Relaxed structures from a DFT study of a Si vacancy near the interface of Si4O5N2 on Si(001)

They can include metastable forms and reference structures, such as a clean host or a free molecule. Learned potentials proposed many of the starting structures, and made any amorphous part.

A periodic cell (H6N22O54Si153, charge +2), relaxed in r2SCAN:
235
Lattice="11.5491 0 0 0 11.5491 0 -0.5436 -0.5228 28.8671" pbc="T T T"
O 10.899 7.281 0.166
O 0.334 11.165 0.189
Si 4.646 11.305 0.235
Si 10.264 11.355 0.416
Si 9.321 3.811 0.542
Si 2.231 3.602 0.656
Si 4.606 8.074 0.707
Si 5.313 3.408 0.857
Si 9.441 7.427 0.99
Si 1.741 11.312 1.009
Si 2.32 7.679 1.061
O 5.079 9.744 1.124
O 5.623 6.974 1.358
Si 9.702 1.741 1.664
Si 5.271 1.185 2.007
Si 1.848 5.571 2.023
Si 9.544 9.575 1.957
Si 1.741 1.808 2.147
Si 5.584 5.492 2.198
Si 9.373 5.479 2.225
Si 1.841 9.495 2.436
Si 5.625 10.363 2.681
Si 11.288 1.832 3.405
Si 11.42 5.566 3.406
Si 3.666 5.574 3.542
Si 11.332 9.475 3.533
Si 7.703 9.738 3.483
Si 3.571 1.671 3.575
Si 7.492 5.422 3.581
Si 3.694 9.612 3.853
Si 11.378 3.697 4.841
Si 11.367 7.5 4.811
Si 7.548 7.583 4.788
Si 11.32 11.454 4.82
Si 7.551 0.21 4.905
Si 7.523 3.394 4.936
Si 3.712 3.643 4.882
Si 3.728 7.517 4.921
Si 3.581 -0.051 5.143
Si 9.446 -0.059 6.25
Si 1.753 3.672 6.217
Si 9.463 3.671 6.238
Si 1.738 7.548 6.201
Si 9.449 7.539 6.186
Si 5.667 7.559 6.228
Si 1.606 -0.092 6.315
Si 5.628 -0.067 6.275
Si 5.614 3.644 6.272
Si 9.437 9.492 7.541
Si 1.75 5.62 7.571
Si 5.641 5.625 7.583
Si 9.434 5.629 7.578
Si 1.697 9.479 7.565
Si 5.616 9.5 7.572
Si 1.712 1.807 7.653
Si 5.595 1.782 7.687
Si 9.496 1.799 7.668
Si 3.686 5.631 8.934
Si 11.373 5.629 8.948
Si 3.643 9.503 8.892
Si 7.531 9.5 8.932
Si 11.352 9.497 8.934
Si -0.16 1.786 9.038
Si 3.649 1.753 8.983
Si 7.54 1.767 8.986
Si 7.535 5.622 8.967
Si 3.651 -0.173 10.322
Si 7.524 -0.157 10.349
Si -0.166 3.712 10.34
Si 3.674 3.689 10.296
Si 7.522 3.689 10.309
Si -0.176 7.586 10.288
Si 3.654 7.596 10.267
Si 7.523 7.582 10.29
Si -0.161 -0.167 10.356
Si 9.435 3.646 11.646
Si 9.455 7.605 11.639
Si 5.578 7.656 11.624
Si 1.765 -0.181 11.732
Si 5.566 -0.165 11.688
Si 9.457 -0.159 11.704
Si 1.772 3.665 11.682
Si 5.595 3.686 11.655
Si 1.744 7.564 11.674
Si 9.474 5.617 12.857
Si 5.525 5.695 12.865
Si 5.56 1.759 13.036
Si 1.755 5.598 12.987
Si 1.75 1.751 13.086
Si 9.445 1.755 13.072
Si 1.808 9.452 13.11
Si 5.61 9.517 13.127
Si 9.446 9.489 13.088
Si 7.51 5.769 14.065
Si -0.223 5.435 14.266
Si 3.691 5.674 14.337
Si 7.483 1.713 14.4
Si -0.158 9.412 14.414
Si -0.187 1.695 14.462
Si 3.676 1.803 14.463
Si 7.554 9.617 14.529
Si 3.716 9.45 14.553
Si 7.311 3.847 15.296
Si -0.125 7.359 15.536
Si 7.517 7.544 15.601
Si -0.184 -0.252 15.824
Si 3.736 -0.111 15.838
Si -0.264 3.605 15.838
Si 3.608 3.799 15.761
Si 3.731 7.47 15.9
Si 7.618 -0.027 16.07
Si 9.06 3.843 16.759
Si 5.619 4.43 16.826
Si 9.482 7.076 16.781
Si 1.675 6.869 16.947
Si 1.746 0.159 17.043
H 1.719 1.657 17.04
Si 5.774 6.785 16.966
Si 1.697 4.361 17.078
Si 5.58 -0.06 17.335
N 9.293 5.416 17.398
Si 9.678 -0.057 17.491
O 8.299 2.751 17.789
O 1.346 7.83 18.24
O 5.364 10.086 18.217
N 5.653 1.323 18.447
O 6.042 3.933 18.365
N 9.769 7.618 18.415
O 10.24 1.113 18.524
O 1.975 3.681 18.548
O 6.283 6.951 18.515
O 9.456 10.216 18.468
Si 6.903 2.577 18.631
Si 9.711 5.986 18.942
Si 1.845 -0.078 19.379
O 11.146 5.422 19.44
Si 9.376 8.915 19.431
N 3.562 -0.129 19.623
O 3.404 8.641 19.552
Si 4.421 9.909 19.559
Si 1.797 8.353 19.698
Si 4.541 1.295 19.811
Si 7.142 7.021 19.893
Si 10.863 1.306 20.035
N 1.042 1.461 19.956
Si 1.92 3.011 20.031
N 7.793 8.629 20.024
O 7.415 2.28 20.125
N 8.49 5.877 20.105
N 1.18 9.969 20.061
N 3.481 2.503 20.567
O 1.353 7.076 20.684
O 7.539 -0.34 20.824
Si 0.45 5.669 20.809
O 10.365 8.999 20.766
O 5.397 9.664 20.822
O 10.574 -0.033 20.881
O 10.153 2.481 20.902
H 6.151 6.776 20.939
O 1.33 4.267 20.969
Si 7 9.704 21.08
Si -0.12 10.18 21.172
Si 7.046 1.151 21.258
N 5.363 1.151 21.37
Si 9.023 5.587 21.708
N 10.752 5.806 22.017
H 2.907 0.503 22.095
Si 3.863 1.614 22.079
O 8.611 4.112 22.222
Si 9.256 2.636 22.271
O 8.01 1.606 22.472
O 8.137 6.651 22.536
O 7.291 9.216 22.612
O 0.515 10.399 22.655
O 5.661 7.284 23.291
Si 7.234 7.743 23.283
O 3.864 2.096 23.642
O 10.183 2.43 23.573
H 1.29 4.678 23.701
Si 10.958 6.08 23.708
O 10.791 7.662 24.07
O 3.207 7.957 24.222
Si 0.981 10.88 24.154
H 7.06 4.353 24.332
N 0.858 5.373 24.295
O 2.484 -0.066 24.37
O 9.653 5.453 24.465
Si 4.697 7.401 24.579
O 0.03 0.524 24.674
Si 3.55 1.049 24.887
N 7.844 7.681 24.887
Si 10.463 1.647 24.953
N 0.858 9.43 25.05
N 7.121 4.895 25.184
O 4.934 0.297 25.281
Si 8.396 6.03 25.307
Si 10.89 8.708 25.309
O 4.608 5.956 25.35
Si 2.171 8.421 25.409
O 9.772 9.873 25.377
O 9.168 0.892 25.579
N 5.378 8.554 25.663
Si 1.353 5.503 25.94
N 7.243 10.499 25.942
O 10.954 2.746 26.026
Si 7.045 8.772 25.958
O 3.053 1.893 26.189
Si 5.739 5.096 26.165
O 1.794 7.038 26.163
Si 8.869 10.967 26.173
O 2.489 4.436 26.404
Si 5.905 -0.115 26.517
O 2.953 9.324 26.48
O 10.865 7.909 26.717
N 5.107 3.621 26.788
N 8.859 6.135 26.943
Si 3.417 3.257 27.023
N 0.009 5.253 26.996
Si 4.433 9.011 26.976
O 6.426 1.217 27.288
Si -0.366 3.617 27.353
Si 10.452 6.502 27.418
O 6.271 5.928 27.478
O 7.359 8.332 27.503
N 4.992 10.492 27.676
O 9.146 10.929 27.777
Si 6.117 2.699 27.888
Si 7.597 6.762 27.929
O 4.339 7.764 28.012
O 0.819 2.872 28.163
O 7.522 3.343 28.362
O 9.987 3.641 28.412
H 1.281 7.403 28.558
N 3.269 3.051 28.792
O 2.498 10.671 28.861

A periodic cell (H6N22O54Si153, charge -4), relaxed in r2SCAN:
235
Lattice="11.5491 0 0 0 11.5491 0 -0.5436 -0.5228 28.8671" pbc="T T T"
O 10.901 7.303 0.192
O 0.468 11.279 0.17
O 3.275 11.279 0.24
Si 10.386 11.49 0.456
Si 9.332 3.734 0.572
O 5.195 6.025 0.631
Si 4.906 11.345 0.641
Si 2.176 3.528 0.688
Si 4.617 7.536 0.709
Si 5.181 3.145 0.898
Si 9.457 7.453 1.074
Si 2.308 7.575 1.074
Si 1.853 11.34 1.076
Si 9.465 1.68 1.748
O 5.628 8.128 1.831
Si 9.537 9.651 1.939
Si 5.489 5.153 2.042
Si 1.793 5.505 2.055
Si 5.68 1.364 2.209
Si 1.808 1.798 2.248
Si 9.358 5.452 2.222
Si 5.567 9.739 2.263
Si 1.821 9.441 2.393
Si 11.265 1.837 3.303
Si 11.379 5.544 3.433
Si 7.625 9.865 3.411
Si 3.747 1.701 3.521
Si 3.668 5.53 3.514
Si 7.398 5.453 3.485
Si 11.318 9.476 3.502
Si 3.714 9.59 3.728
Si 7.5 7.639 4.624
Si 7.516 0.378 4.68
Si 11.307 -0.067 4.763
Si 7.477 3.379 4.797
Si 11.335 3.651 4.823
Si 3.709 7.518 4.85
Si 11.338 7.509 4.794
Si 3.711 3.631 4.893
Si 3.635 -0.063 5.029
Si 9.366 -0.054 6.117
Si 5.662 7.569 6.15
Si 9.376 7.554 6.106
Si 1.64 -0.102 6.209
Si 5.678 -0.065 6.168
Si 1.727 3.664 6.185
Si 5.642 3.685 6.234
Si 9.386 3.697 6.171
Si 1.731 7.541 6.156
Si 1.731 5.62 7.535
Si 5.622 5.646 7.541
Si 9.414 5.644 7.511
Si 1.695 9.49 7.505
Si 5.607 9.523 7.489
Si 9.42 9.528 7.454
Si 1.707 1.78 7.593
Si 5.59 1.778 7.601
Si 9.456 1.79 7.57
Si 3.645 9.507 8.836
Si 3.653 1.761 8.922
Si 7.523 1.771 8.926
Si 7.522 5.643 8.925
Si 3.672 5.653 8.899
Si 11.344 5.651 8.902
Si 7.522 9.511 8.871
Si 11.334 9.5 8.869
Si 11.357 1.784 8.955
Si 3.662 3.696 10.248
Si 3.635 7.611 10.237
Si 7.518 7.603 10.248
Si -0.181 -0.159 10.302
Si 3.643 -0.167 10.274
Si 7.512 -0.148 10.304
Si -0.183 3.713 10.279
Si 7.508 3.693 10.262
Si -0.179 7.609 10.254
Si 1.756 3.68 11.628
Si 5.583 3.701 11.611
Si 9.426 3.661 11.604
Si 1.735 7.578 11.639
Si 9.45 7.626 11.603
Si 5.566 7.67 11.58
Si 1.753 -0.171 11.683
Si 5.553 -0.155 11.65
Si 9.444 -0.147 11.671
Si 9.471 5.634 12.826
Si 5.527 5.709 12.834
Si 1.736 1.768 13.05
Si 5.55 1.771 13.003
Si 9.432 1.772 13.048
Si 1.742 5.611 12.953
Si 1.793 9.468 13.075
Si 5.601 9.527 13.095
Si 9.437 9.505 13.072
Si 7.504 5.784 14.037
Si -0.223 5.463 14.246
Si 3.686 5.692 14.307
Si -0.196 1.728 14.439
Si 7.468 1.74 14.381
Si 3.666 1.829 14.432
Si -0.162 9.43 14.404
Si 3.701 9.466 14.525
Si 7.542 9.626 14.517
Si 7.316 3.874 15.293
Si -0.138 7.378 15.538
Si 7.512 7.55 15.592
Si 3.609 3.823 15.746
Si -0.205 -0.222 15.81
Si 3.727 -0.089 15.813
Si -0.268 3.637 15.83
Si 3.722 7.486 15.881
Si 7.617 -0.017 16.051
Si 9.063 3.872 16.745
Si 5.615 4.457 16.805
Si 9.472 7.102 16.772
Si 5.769 6.799 16.947
Si 1.674 6.883 16.922
Si 1.734 0.187 17.02
H 1.713 1.684 17.073
Si 1.696 4.393 17.052
Si 5.575 -0.034 17.303
N 9.275 5.441 17.424
Si 9.667 -0.023 17.473
O 8.302 2.78 17.802
O 1.359 7.852 18.238
O 5.357 10.123 18.227
N 5.647 1.346 18.445
O 6.029 3.959 18.366
N 9.76 7.647 18.427
O 6.283 6.986 18.515
O 9.468 10.259 18.487
O 10.23 1.126 18.554
Si 6.896 2.609 18.611
O 1.97 3.724 18.553
Si 9.691 6.019 18.95
Si 1.835 -0.047 19.353
Si 9.378 8.951 19.429
O 11.12 5.455 19.477
N 3.55 -0.096 19.631
O 3.404 8.676 19.583
Si 4.419 9.949 19.561
Si 1.793 8.381 19.689
Si 4.535 1.326 19.8
Si 7.133 7.069 19.89
Si 10.862 1.331 20.045
N 1.039 1.496 19.961
Si 1.916 3.049 20.026
N 7.792 8.675 20.03
O 7.397 2.32 20.12
N 8.481 5.933 20.137
N 1.174 9.999 20.059
N 3.477 2.533 20.578
O 1.346 7.111 20.693
O 7.549 -0.3 20.835
Si 0.433 5.708 20.833
O 10.362 9.04 20.777
O 5.401 9.712 20.827
O 10.604 0.009 20.935
O 10.14 2.514 20.9
H 6.14 6.842 20.941
O 1.319 4.302 20.98
Si 7.005 9.743 21.091
Si 7.041 1.191 21.248
Si -0.105 10.204 21.194
N 5.36 1.166 21.358
Si 9.007 5.659 21.745
N 10.742 5.868 22.048
H 2.89 0.529 22.09
Si 3.868 1.619 22.085
O 8.612 4.164 22.227
Si 9.252 2.685 22.272
O 7.995 1.663 22.466
O 8.088 6.711 22.559
O 7.298 9.27 22.622
O 0.55 10.375 22.676
Si 7.218 7.816 23.349
O 5.634 7.42 23.389
O 10.189 2.464 23.556
O 3.937 2.058 23.65
Si 10.954 6.15 23.747
H 1.164 4.629 23.799
O 10.821 7.735 24.086
Si 1.015 10.896 24.177
N 0.854 5.438 24.321
O 3.232 8.079 24.341
O 2.521 -0.057 24.37
H 7.085 4.355 24.386
O 9.621 5.539 24.461
O 0.065 0.572 24.611
Si 4.709 7.501 24.725
Si 3.589 1.049 24.938
Si 10.495 1.684 24.946
N 7.83 7.751 24.939
N 0.884 9.487 25.127
N 7.103 4.953 25.199
O 4.926 0.274 25.403
O 4.603 6.012 25.393
Si 8.374 6.089 25.358
Si 10.908 8.759 25.356
O 9.79 9.922 25.366
O 9.205 0.922 25.55
Si 2.203 8.501 25.551
N 5.372 8.612 25.847
O 11.023 2.8 25.966
Si 1.344 5.54 25.989
N 7.271 10.551 26.008
O 3.032 1.962 26.142
Si 7.05 8.832 26.065
Si 5.729 5.129 26.217
O 1.796 7.075 26.198
Si 8.904 11.014 26.216
O 2.472 4.462 26.409
O 2.965 9.377 26.649
Si 5.93 -0.081 26.668
O 10.875 7.931 26.733
N 5.09 3.669 26.838
N -0.007 5.272 27.012
N 8.87 6.184 26.965
Si 3.4 3.285 27.072
Si 4.449 9.102 27.217
O 6.493 1.308 27.269
Si -0.415 3.629 27.362
O 6.302 6.051 27.428
Si 10.456 6.527 27.465
O 7.453 8.387 27.572
O 9.283 10.989 27.771
N 5.094 10.547 27.877
Si 6.064 2.723 28.001
Si 7.63 6.803 28.002
O 0.696 2.853 28.216
O 9.816 3.643 28.232
O 4.349 7.857 28.221
O 7.42 3.423 28.512
H 1.26 7.268 28.57
N 3.173 2.963 28.759

A periodic cell (H6N22O54Si153, charge -3, net moment 1 μB), relaxed in r2SCAN:
235
Lattice="11.5491 0 0 0 11.5491 0 -0.5436 -0.5228 28.8671" pbc="T T T"
O 10.899 7.304 0.195
O 0.464 11.283 0.175
O 3.272 11.285 0.242
Si 10.382 11.493 0.455
Si 9.33 3.734 0.575
O 5.2 6.026 0.64
Si 4.903 11.341 0.636
Si 2.179 3.527 0.686
Si 4.62 7.536 0.714
Si 5.186 3.146 0.9
Si 9.454 7.453 1.071
Si 2.309 7.576 1.074
Si 1.85 11.342 1.076
Si 9.463 1.681 1.758
O 5.626 8.127 1.845
Si 9.534 9.653 1.935
Si 5.489 5.152 2.046
Si 1.796 5.506 2.054
Si 5.673 1.357 2.214
Si 1.806 1.8 2.248
Si 9.361 5.453 2.222
Si 5.558 9.74 2.262
Si 1.816 9.442 2.391
Si 11.266 1.843 3.305
Si 11.382 5.547 3.431
Si 7.618 9.883 3.399
Si 3.742 1.702 3.523
Si 7.402 5.445 3.484
Si 3.667 5.532 3.515
Si 11.313 9.48 3.501
Si 3.707 9.594 3.729
Si 7.498 7.64 4.633
Si 7.504 0.402 4.666
Si 11.306 -0.062 4.761
Si 7.484 3.374 4.806
Si 11.339 3.657 4.823
Si 3.707 7.521 4.848
Si 11.337 7.511 4.791
Si 3.71 3.633 4.892
Si 3.628 -0.06 5.032
Si 9.361 -0.038 6.109
Si 9.377 7.557 6.107
Si 1.635 -0.097 6.211
Si 5.675 -0.054 6.163
Si 1.73 3.668 6.187
Si 5.639 3.685 6.236
Si 9.393 3.7 6.175
Si 1.73 7.545 6.155
Si 5.658 7.576 6.151
Si 9.411 9.537 7.445
Si 1.731 5.625 7.536
Si 9.413 5.649 7.515
Si 5.624 5.652 7.538
Si 1.692 9.495 7.503
Si 5.611 9.53 7.488
Si 1.706 1.784 7.595
Si 5.588 1.781 7.605
Si 9.458 1.796 7.574
Si 3.643 9.517 8.83
Si 3.651 1.765 8.924
Si 7.522 1.775 8.928
Si 7.521 5.647 8.925
Si 3.675 5.657 8.897
Si 11.345 5.654 8.902
Si 7.521 9.515 8.871
Si 11.328 9.508 8.86
Si 11.358 1.788 8.958
Si 3.663 3.7 10.248
Si -0.184 7.614 10.245
Si 3.638 7.621 10.23
Si 7.517 7.606 10.248
Si -0.181 -0.156 10.299
Si 3.642 -0.163 10.272
Si 7.511 -0.145 10.303
Si -0.184 3.717 10.279
Si 7.508 3.699 10.261
Si 5.552 -0.149 11.649
Si 1.756 3.683 11.63
Si 5.583 3.704 11.614
Si 9.426 3.664 11.604
Si 1.732 7.586 11.638
Si 9.45 7.625 11.603
Si 5.567 7.676 11.583
Si 1.752 -0.167 11.682
Si 9.444 -0.144 11.668
Si 9.469 5.635 12.828
Si 5.526 5.715 12.835
Si 1.735 1.77 13.047
Si 5.551 1.774 13.004
Si 9.433 1.775 13.043
Si 1.743 5.614 12.953
Si 1.792 9.474 13.079
Si 5.603 9.534 13.097
Si 9.438 9.507 13.065
Si 7.505 5.789 14.035
Si -0.226 5.461 14.242
Si 3.685 5.693 14.305
Si -0.196 1.724 14.434
Si 7.47 1.74 14.375
Si 3.663 1.827 14.429
Si -0.165 9.431 14.399
Si 3.705 9.47 14.524
Si 7.545 9.632 14.508
Si 7.32 3.874 15.286
Si -0.136 7.378 15.534
Si 7.52 7.558 15.592
Si 3.605 3.823 15.743
Si -0.199 -0.223 15.809
Si 3.727 -0.087 15.813
Si -0.272 3.63 15.828
Si 3.727 7.487 15.878
Si 7.612 -0.007 16.052
Si 9.06 3.872 16.748
Si 5.615 4.455 16.802
Si 9.478 7.096 16.779
Si 1.677 6.888 16.927
Si 1.737 0.183 17.024
Si 5.774 6.805 16.952
H 1.719 1.681 17.059
Si 1.696 4.383 17.062
Si 5.571 -0.033 17.308
N 9.279 5.438 17.424
Si 9.668 -0.031 17.477
O 8.298 2.773 17.79
O 1.36 7.848 18.24
O 5.355 10.119 18.218
N 5.643 1.348 18.44
O 6.032 3.959 18.356
N 9.764 7.643 18.427
O 10.231 1.122 18.544
O 6.285 6.979 18.515
O 9.463 10.247 18.476
Si 6.894 2.605 18.61
O 1.975 3.719 18.555
Si 9.694 6.015 18.956
Si 1.836 -0.05 19.359
Si 9.378 8.945 19.432
O 11.126 5.453 19.474
N 3.551 -0.099 19.625
O 3.405 8.673 19.574
Si 4.42 9.945 19.559
Si 1.795 8.378 19.695
Si 4.534 1.325 19.803
Si 7.134 7.063 19.896
Si 10.861 1.328 20.043
N 1.038 1.493 19.957
Si 1.917 3.044 20.032
N 7.791 8.669 20.028
O 7.399 2.316 20.114
N 8.482 5.928 20.136
N 1.175 9.995 20.059
N 3.477 2.529 20.579
O 1.348 7.107 20.691
O 7.55 -0.304 20.827
Si 0.434 5.705 20.837
O 10.364 9.036 20.774
O 5.402 9.709 20.821
O 10.601 0.002 20.923
O 10.139 2.51 20.895
H 6.134 6.835 20.94
O 1.318 4.298 20.979
Si 7.006 9.74 21.091
Si 7.044 1.187 21.246
Si -0.105 10.201 21.197
N 5.363 1.164 21.354
Si 9.007 5.655 21.75
N 10.743 5.866 22.048
H 2.896 0.523 22.089
Si 3.873 1.614 22.09
O 8.613 4.159 22.224
Si 9.255 2.682 22.272
O 7.999 1.658 22.461
O 8.085 6.712 22.553
O 7.3 9.268 22.62
O 0.548 10.379 22.675
O 5.634 7.42 23.388
Si 7.218 7.814 23.351
O 10.193 2.461 23.554
O 3.941 2.054 23.652
H 1.146 4.61 23.814
Si 10.955 6.148 23.751
O 10.821 7.733 24.088
Si 1.015 10.895 24.18
N 0.853 5.433 24.324
O 3.232 8.078 24.343
O 2.522 -0.058 24.369
H 7.086 4.348 24.39
O 9.617 5.535 24.456
O 0.065 0.571 24.614
Si 4.708 7.499 24.726
Si 3.589 1.046 24.941
Si 10.495 1.682 24.947
N 7.831 7.748 24.939
N 0.884 9.485 25.127
N 7.103 4.95 25.2
O 4.926 0.272 25.407
O 4.603 6.01 25.393
Si 8.374 6.085 25.358
Si 10.908 8.757 25.359
O 9.791 9.92 25.372
O 9.203 0.921 25.547
Si 2.203 8.498 25.552
N 5.373 8.608 25.849
O 11.019 2.799 25.968
Si 1.344 5.537 25.993
N 7.271 10.549 26.01
O 3.031 1.959 26.144
Si 7.051 8.83 26.066
Si 5.728 5.127 26.216
O 1.796 7.073 26.199
Si 8.903 11.014 26.216
O 2.472 4.461 26.416
Si 5.931 -0.083 26.669
O 10.876 7.929 26.736
O 2.965 9.372 26.654
N 5.091 3.666 26.841
N -0.006 5.269 27.018
N 8.871 6.178 26.966
Si 3.401 3.282 27.073
Si 4.45 9.098 27.218
O 6.494 1.305 27.275
Si -0.414 3.626 27.364
O 6.3 6.048 27.429
Si 10.456 6.526 27.466
O 7.455 8.385 27.574
O 9.278 10.999 27.774
N 5.093 10.546 27.879
Si 6.067 2.722 27.999
Si 7.629 6.799 27.999
O 0.701 2.851 28.215
O 9.822 3.635 28.243
O 4.355 7.859 28.23
O 7.421 3.423 28.516
H 1.262 7.268 28.57
N 3.178 2.958 28.764

A periodic cell (H6N22O54Si153, charge -2), relaxed in r2SCAN:
235
Lattice="11.5491 0 0 0 11.5491 0 -0.5436 -0.5228 28.8671" pbc="T T T"
O 10.893 7.294 0.199
O 0.46 11.289 0.169
O 3.266 11.299 0.234
Si 10.38 11.49 0.444
Si 9.325 3.724 0.577
Si 4.894 11.319 0.62
Si 2.185 3.524 0.68
O 5.215 6.021 0.655
Si 4.633 7.531 0.723
Si 5.197 3.14 0.899
Si 9.443 7.448 1.063
Si 2.316 7.575 1.071
Si 1.845 11.344 1.068
Si 9.472 1.667 1.78
O 5.628 8.121 1.87
Si 9.535 9.656 1.917
Si 1.802 5.505 2.049
Si 5.484 5.137 2.054
Si 5.634 1.332 2.223
Si 1.801 1.802 2.237
Si 9.376 5.446 2.216
Si 5.534 9.74 2.256
Si 1.811 9.444 2.383
Si 11.278 1.85 3.313
Si 7.609 9.946 3.347
Si 11.391 5.552 3.43
Si 3.718 1.705 3.532
Si 7.415 5.387 3.466
Si 3.666 5.534 3.52
Si 11.307 9.488 3.497
Si 3.694 9.599 3.731
Si 7.483 0.516 4.626
Si 7.5 7.621 4.649
Si 11.311 -0.053 4.758
Si 11.351 3.665 4.825
Si 3.704 7.527 4.846
Si 11.339 7.518 4.785
Si 7.497 3.326 4.877
Si 3.706 3.636 4.895
Si 3.611 -0.056 5.035
Si 5.667 -0.01 6.146
Si 9.354 0.014 6.086
Si 5.654 7.583 6.149
Si 9.383 7.564 6.106
Si 1.626 -0.091 6.22
Si 1.733 3.673 6.198
Si 9.423 3.698 6.201
Si 1.728 7.552 6.154
Si 5.62 3.68 6.259
Si 9.39 9.563 7.418
Si 1.731 5.635 7.537
Si 5.629 5.666 7.541
Si 9.411 5.663 7.523
Si 1.69 9.5 7.501
Si 5.625 9.553 7.467
Si 1.706 1.79 7.602
Si 5.579 1.786 7.631
Si 9.469 1.803 7.6
Si 3.65 9.535 8.814
Si 11.315 9.529 8.842
Si 3.643 1.771 8.939
Si 7.523 1.784 8.94
Si 3.677 5.662 8.895
Si 7.521 5.655 8.931
Si 11.347 5.659 8.903
Si 7.519 9.529 8.866
Si 11.367 1.795 8.975
Si 3.649 7.637 10.216
Si 7.517 7.619 10.247
Si 11.353 7.63 10.23
Si -0.182 -0.152 10.304
Si 3.641 -0.159 10.277
Si 7.511 -0.139 10.307
Si -0.184 3.727 10.287
Si 3.663 3.71 10.255
Si 7.508 3.709 10.268
Si 1.756 3.692 11.635
Si 5.582 3.713 11.62
Si 9.425 3.672 11.609
Si 1.731 7.602 11.62
Si 9.448 7.633 11.603
Si 5.569 7.687 11.584
Si 1.751 -0.163 11.684
Si 5.552 -0.142 11.652
Si 9.444 -0.138 11.671
Si 9.467 5.644 12.83
Si 5.525 5.726 12.836
Si 1.741 5.629 12.946
Si 1.734 1.775 13.048
Si 5.55 1.78 13.006
Si 9.432 1.781 13.044
Si 1.792 9.478 13.079
Si 5.603 9.541 13.101
Si 9.438 9.512 13.065
Si 7.503 5.798 14.036
Si -0.226 5.468 14.24
Si 3.681 5.703 14.3
Si -0.195 1.727 14.433
Si 7.469 1.744 14.374
Si 3.662 1.831 14.429
Si -0.166 9.435 14.396
Si 3.704 9.474 14.524
Si 7.546 9.638 14.508
Si 7.322 3.88 15.282
Si -0.136 7.383 15.534
Si 7.522 7.565 15.595
Si 3.602 3.83 15.738
Si -0.197 -0.221 15.808
Si 3.725 -0.084 15.813
Si -0.272 3.634 15.825
Si 3.728 7.492 15.879
Si 7.61 0 16.053
Si 9.06 3.875 16.747
Si 5.616 4.458 16.798
Si 9.479 7.097 16.783
Si 1.676 6.893 16.93
Si 1.737 0.183 17.026
Si 5.775 6.811 16.955
H 1.719 1.681 17.053
Si 1.696 4.384 17.064
Si 5.57 -0.033 17.31
N 9.281 5.44 17.422
Si 9.669 -0.033 17.479
O 8.297 2.773 17.781
O 1.359 7.849 18.24
O 5.354 10.118 18.213
O 6.032 3.958 18.348
N 5.641 1.349 18.436
N 9.766 7.643 18.426
O 10.233 1.121 18.54
O 6.284 6.977 18.516
O 9.459 10.243 18.471
Si 6.895 2.604 18.607
O 1.978 3.717 18.552
Si 9.696 6.015 18.957
Si 1.837 -0.051 19.363
Si 9.377 8.945 19.433
O 11.129 5.453 19.472
N 3.553 -0.1 19.621
O 3.407 8.671 19.568
Si 4.421 9.944 19.557
Si 1.797 8.378 19.697
Si 4.534 1.324 19.802
Si 7.134 7.06 19.898
Si 10.862 1.327 20.041
N 1.04 1.492 19.953
Si 1.919 3.043 20.032
N 7.791 8.666 20.028
O 7.401 2.312 20.109
N 8.483 5.925 20.135
N 1.177 9.994 20.061
N 3.478 2.527 20.579
O 1.35 7.106 20.691
O 7.551 -0.307 20.825
Si 0.437 5.704 20.836
O 10.363 9.036 20.773
O 5.402 9.707 20.819
O 10.603 0.001 20.922
O 10.14 2.51 20.889
H 6.134 6.83 20.941
O 1.32 4.296 20.976
Si 7.006 9.738 21.091
Si 7.046 1.185 21.244
Si -0.105 10.199 21.198
N 5.365 1.163 21.352
Si 9.01 5.651 21.748
N 10.745 5.862 22.049
H 2.897 0.52 22.088
Si 3.874 1.612 22.089
O 8.615 4.156 22.224
Si 9.257 2.679 22.268
O 8.002 1.655 22.458
O 8.088 6.706 22.553
O 7.298 9.262 22.621
O 0.545 10.369 22.679
Si 7.219 7.808 23.348
O 5.635 7.411 23.389
O 10.199 2.456 23.548
O 3.941 2.048 23.654
H 1.156 4.604 23.813
Si 10.957 6.138 23.751
O 10.824 7.722 24.097
Si 1.015 10.885 24.181
N 0.853 5.42 24.33
O 3.231 8.068 24.347
O 2.523 -0.069 24.371
H 7.081 4.346 24.383
O 9.621 5.524 24.458
O 0.066 0.561 24.617
Si 4.708 7.488 24.722
Si 3.587 1.038 24.938
Si 10.495 1.675 24.939
N 7.833 7.738 24.938
N 0.886 9.477 25.134
N 7.103 4.939 25.2
O 4.925 0.266 25.408
O 4.6 6 25.394
Si 8.375 6.074 25.354
Si 10.909 8.749 25.364
O 9.792 9.911 25.382
O 9.2 0.916 25.538
Si 2.201 8.486 25.556
N 5.375 8.596 25.848
O 11.019 2.788 25.967
Si 1.342 5.526 25.996
N 7.271 10.54 26.01
O 3.032 1.949 26.147
Si 7.055 8.821 26.061
Si 5.728 5.119 26.212
O 1.792 7.061 26.206
Si 8.902 11.013 26.209
O 2.472 4.453 26.431
Si 5.932 -0.092 26.663
O 10.873 7.922 26.745
O 2.965 9.349 26.667
N 5.092 3.657 26.844
N -0.01 5.258 27.025
N 8.869 6.164 26.967
Si 3.402 3.269 27.072
Si 4.456 9.082 27.215
O 6.496 1.293 27.28
Si -0.412 3.612 27.36
O 6.296 6.035 27.432
Si 10.453 6.517 27.467
O 7.455 8.376 27.572
O 9.269 11.015 27.773
N 5.093 10.536 27.877
Si 6.07 2.713 27.991
Si 7.625 6.79 27.989
O 0.713 2.847 28.21
O 4.378 7.854 28.244
O 9.83 3.591 28.253
O 7.419 3.415 28.524
H 1.269 7.262 28.567
N 3.188 2.94 28.77
